Relaxed crystal structures

CaYPt2Sb2 (P-4m2), relaxed in r2SCAN:
{"group": "P-4m2", "cell": {"a": 4.673, "c": 6.606}, "sites": [["Ca", "1a", 0, 0, 0], ["Y", "1c", 0.5, 0.5, 0.5], ["Sb", "1b", 0.5, 0.5, 0], ["Sb", "1d", 0, 0, 0.5], ["Pt", "2g", 0, 0.5, 0.26]]}

CaTh2Sb3 (Immm), relaxed in r2SCAN:
{"group": "Immm", "cell": {"a": 4.521, "b": 13.566, "c": 6.373}, "sites": [["Ca", "2a", 0, 0, 0], ["Th", "4g", 0, 0.3345, 0], ["Sb", "2c", 0.5, 0.5, 0], ["Sb", "4h", 0, 0.3322, 0.5]]}

CaY2Sb3 (Immm), relaxed in r2SCAN:
{"group": "Immm", "cell": {"a": 4.401, "b": 13.396, "c": 6.254}, "sites": [["Ca", "2a", 0, 0, 0], ["Y", "4g", 0, 0.3356, 0], ["Sb", "2c", 0.5, 0.5, 0], ["Sb", "4h", 0, 0.3266, 0.5]]}

CaYThSb3 (Imm2), relaxed in r2SCAN:
{"group": "Imm2", "cell": {"a": 4.495, "b": 6.335, "c": 13.462}, "sites": [["Ca", "2a", 0, 0, 0], ["Y", "2a", 0, 0, 0.3332], ["Th", "2a", 0, 0, 0.6644], ["Sb", "2b", 0, 0.5, 0.997], ["Sb", "2b", 0, 0.5, 0.3296], ["Sb", "2b", 0, 0.5, 0.6728]]}

Ca2YTh3Sb6 (C2/m), relaxed in r2SCAN:
{"group": "C2/m", "cell": {"a": 7.818, "b": 13.543, "c": 7.749, "beta": 109.63}, "sites": [["Ca", "4g", 0, 0.1658, 0], ["Y", "2b", 0, 0.5, 0], ["Th", "2c", 0, 0, 0.5], ["Th", "4h", 0, 0.6686, 0.5], ["Sb", "4i", 0.2551, 0, 0.2508], ["Sb", "8j", 0.2471, 0.3355, 0.2482]]}

CaYZrSb3 (Imm2), relaxed in r2SCAN:
{"group": "Imm2", "cell": {"a": 4.29, "b": 6.112, "c": 13.132}, "sites": [["Ca", "2a", 0, 0, 0], ["Y", "2a", 0, 0, 0.3391], ["Zr", "2a", 0, 0, 0.6676], ["Sb", "2b", 0, 0.5, 0.0114], ["Sb", "2b", 0, 0.5, 0.3219], ["Sb", "2b", 0, 0.5, 0.6729]]}

Ca2YHf3Sb6 (C2/m), relaxed in r2SCAN:
{"group": "C2/m", "cell": {"a": 7.302, "b": 12.658, "c": 7.535, "beta": 108.84}, "sites": [["Ca", "4g", 0, 0.1662, 0], ["Y", "2b", 0, 0.5, 0], ["Hf", "2c", 0, 0, 0.5], ["Hf", "4h", 0, 0.6682, 0.5], ["Sb", "4i", 0.2603, 0, 0.2722], ["Sb", "8j", 0.2556, 0.3346, 0.271]]}

Ca3La2Th4Sb9 (Immm), relaxed in r2SCAN:
{"group": "Immm", "cell": {"a": 13.695, "b": 13.65, "c": 6.421}, "sites": [["Ca", "2a", 0, 0, 0], ["Ca", "4e", 0.3355, 0, 0], ["La", "4g", 0, 0.3352, 0], ["Th", "8n", 0.3333, 0.3334, 0], ["Sb", "2c", 0.5, 0.5, 0], ["Sb", "4f", 0.1719, 0.5, 0], ["Sb", "4h", 0, 0.3282, 0.5], ["Sb", "8n", 0.1692, 0.1674, 0]]}

Ca2YTh3Sb6 (C2/c), relaxed in r2SCAN:
{"group": "C2/c", "cell": {"a": 7.818, "b": 13.549, "c": 14.819, "beta": 100.08}, "sites": [["Ca", "4e", 0, 0.4167, 0.25], ["Ca", "4e", 0, 0.7509, 0.25], ["Y", "4e", 0, 0.0824, 0.25], ["Th", "8f", 0.253, 0.0844, -0.0001], ["Th", "4d", 0.25, 0.25, 0.5], ["Sb", "8f", 0.123, 0.2475, 0.1259], ["Sb", "8f", 0.1297, 0.5835, 0.1259], ["Sb", "8f", 0.1228, 0.919, 0.1246]]}

Ca2YTh3Sb6 (P-31m), relaxed in r2SCAN:
{"group": "P-31m", "cell": {"a": 7.734, "c": 7.699}, "sites": [["Y", "1a", 0, 0, 0], ["Ca", "2c", "1/3", "2/3", 0], ["Th", "1b", 0, 0, 0.5], ["Th", "2d", "1/3", "2/3", 0.5], ["Sb", "6k", 0.3301, 0, 0.2507]]}
